Relaxed structures from a DFT study of CCC adsorbed on Ru(0001)

They can include metastable forms and reference structures, such as a clean host or a free molecule. Learned potentials proposed many of the starting structures, and made any amorphous part.

A slab (C3Ru64), relaxed in rev-vdW-DF2 with the first 32 atoms held:
67
Lattice="10.8425 0 0 -5.4212 9.3898 0 0 0 22.5" pbc="T T F"
Ru 0 1.565 6
Ru 2.711 1.565 6
Ru 5.421 1.565 6
Ru 8.132 1.565 6
Ru -1.355 3.912 6
Ru 1.355 3.912 6
Ru 4.066 3.912 6
Ru 6.777 3.912 6
Ru -2.711 6.26 6
Ru 0 6.26 6
Ru 2.711 6.26 6
Ru 5.421 6.26 6
Ru -4.066 8.607 6
Ru -1.355 8.607 6
Ru 1.355 8.607 6
Ru 4.066 8.607 6
Ru 1.355 0.783 8.138
Ru 4.066 0.783 8.138
Ru 6.777 0.783 8.138
Ru 9.487 0.783 8.138
Ru 0 3.13 8.138
Ru 2.711 3.13 8.138
Ru 5.421 3.13 8.138
Ru 8.132 3.13 8.138
Ru -1.355 5.477 8.138
Ru 1.355 5.477 8.138
Ru 4.066 5.477 8.138
Ru 6.777 5.477 8.138
Ru -2.711 7.825 8.138
Ru 0 7.825 8.138
Ru 2.711 7.825 8.138
Ru 5.421 7.825 8.138
Ru 0.014 1.538 10.244
Ru -1.366 3.925 10.242
Ru 1.4 3.935 10.238
Ru 2.7 1.552 10.285
Ru 5.427 1.562 10.272
Ru 8.128 1.555 10.282
Ru 4.082 3.904 10.269
Ru 6.787 3.915 10.274
Ru -2.694 6.249 10.287
Ru -0.013 6.252 10.281
Ru 2.72 6.266 10.269
Ru 5.418 6.251 10.274
Ru -4.061 8.613 10.286
Ru -1.354 8.602 10.273
Ru 1.36 8.599 10.272
Ru 4.077 8.605 10.274
Ru 4.048 0.777 12.333
Ru 6.767 0.769 12.335
Ru 5.43 3.124 12.334
Ru 0.062 3.166 12.253
Ru 2.748 3.15 12.324
Ru 1.392 5.496 12.321
Ru 4.057 5.464 12.33
Ru 6.744 5.499 12.334
Ru -2.712 7.821 12.342
Ru -0.013 7.807 12.335
Ru 2.715 7.831 12.334
Ru 5.423 7.777 12.333
Ru 9.421 0.728 12.401
Ru 8.059 3.095 12.405
Ru 1.373 0.773 12.459
Ru -1.351 5.493 12.46
C -0.056 1.588 13.691
C -1.359 3.852 13.699
C -0.815 2.657 14.108

A slab (C3Ru64), relaxed in rev-vdW-DF2 with the first 32 atoms held:
67
Lattice="10.8425 0 0 -5.4212 9.3898 0 0 0 22.5" pbc="T T F"
Ru 0 1.565 6
Ru 2.711 1.565 6
Ru 5.421 1.565 6
Ru 8.132 1.565 6
Ru -1.355 3.912 6
Ru 1.355 3.912 6
Ru 4.066 3.912 6
Ru 6.777 3.912 6
Ru -2.711 6.26 6
Ru 0 6.26 6
Ru 2.711 6.26 6
Ru 5.421 6.26 6
Ru -4.066 8.607 6
Ru -1.355 8.607 6
Ru 1.355 8.607 6
Ru 4.066 8.607 6
Ru 1.355 0.783 8.138
Ru 4.066 0.783 8.138
Ru 6.777 0.783 8.138
Ru 9.487 0.783 8.138
Ru 0 3.13 8.138
Ru 2.711 3.13 8.138
Ru 5.421 3.13 8.138
Ru 8.132 3.13 8.138
Ru -1.355 5.477 8.138
Ru 1.355 5.477 8.138
Ru 4.066 5.477 8.138
Ru 6.777 5.477 8.138
Ru -2.711 7.825 8.138
Ru 0 7.825 8.138
Ru 2.711 7.825 8.138
Ru 5.421 7.825 8.138
Ru 8.131 1.539 10.241
Ru -1.333 3.926 10.241
Ru 6.742 3.933 10.234
Ru 5.443 1.549 10.284
Ru 0.013 1.558 10.287
Ru 2.72 1.562 10.273
Ru 1.356 3.916 10.276
Ru 4.065 3.908 10.269
Ru -2.686 6.249 10.284
Ru -0.004 6.254 10.287
Ru 2.725 6.251 10.275
Ru 5.425 6.262 10.269
Ru -4.059 8.601 10.273
Ru -1.343 8.6 10.271
Ru 1.358 8.614 10.287
Ru 4.063 8.605 10.276
Ru 1.373 0.772 12.333
Ru 4.091 0.776 12.334
Ru 2.706 3.124 12.331
Ru 5.396 3.146 12.321
Ru 8.073 3.164 12.258
Ru 1.399 5.498 12.331
Ru 4.079 5.47 12.333
Ru 6.75 5.491 12.321
Ru -2.692 7.807 12.334
Ru 0.002 7.824 12.349
Ru 2.714 7.777 12.331
Ru 5.424 7.832 12.331
Ru 9.56 0.727 12.406
Ru 0.084 3.095 12.406
Ru 6.764 0.775 12.458
Ru -1.355 5.492 12.458
C 8.192 1.585 13.695
C -1.342 3.85 13.696
C 8.962 2.651 14.101

A slab (C3Ru64), relaxed in rev-vdW-DF2 with the first 32 atoms held:
67
Lattice="10.8425 0 0 -5.4212 9.3898 0 0 0 22.5" pbc="T T F"
Ru 0 1.565 6
Ru 2.711 1.565 6
Ru 5.421 1.565 6
Ru 8.132 1.565 6
Ru -1.355 3.912 6
Ru 1.355 3.912 6
Ru 4.066 3.912 6
Ru 6.777 3.912 6
Ru -2.711 6.26 6
Ru 0 6.26 6
Ru 2.711 6.26 6
Ru 5.421 6.26 6
Ru -4.066 8.607 6
Ru -1.355 8.607 6
Ru 1.355 8.607 6
Ru 4.066 8.607 6
Ru 1.355 0.783 8.138
Ru 4.066 0.783 8.138
Ru 6.777 0.783 8.138
Ru 9.487 0.783 8.138
Ru 0 3.13 8.138
Ru 2.711 3.13 8.138
Ru 5.421 3.13 8.138
Ru 8.132 3.13 8.138
Ru -1.355 5.477 8.138
Ru 1.355 5.477 8.138
Ru 4.066 5.477 8.138
Ru 6.777 5.477 8.138
Ru -2.711 7.825 8.138
Ru 0 7.825 8.138
Ru 2.711 7.825 8.138
Ru 5.421 7.825 8.138
Ru -0.03 1.58 10.246
Ru 2.754 1.579 10.246
Ru -2.716 6.249 10.239
Ru 5.437 6.25 10.239
Ru -4.06 8.59 10.235
Ru 5.43 1.561 10.27
Ru 8.137 1.561 10.269
Ru -1.348 3.908 10.273
Ru 1.362 3.904 10.27
Ru 4.07 3.91 10.272
Ru 6.783 3.904 10.28
Ru 0.003 6.259 10.267
Ru 2.722 6.258 10.267
Ru -1.358 8.604 10.295
Ru 1.361 8.617 10.275
Ru 4.081 8.6 10.298
Ru 6.778 0.783 12.335
Ru 1.358 0.861 12.286
Ru 5.417 3.131 12.333
Ru 8.14 3.136 12.334
Ru -0.002 3.172 12.33
Ru 2.719 3.171 12.328
Ru -1.365 5.499 12.322
Ru 1.355 5.475 12.325
Ru 4.079 5.503 12.324
Ru 6.779 5.471 12.317
Ru 0.036 7.807 12.338
Ru 2.677 7.802 12.339
Ru -2.675 7.804 12.421
Ru 5.391 7.799 12.423
Ru 4.061 0.759 12.455
Ru 9.498 0.759 12.455
C -5.377 9.354 13.792
C -2.746 9.354 13.795
C -4.061 9.277 14.155
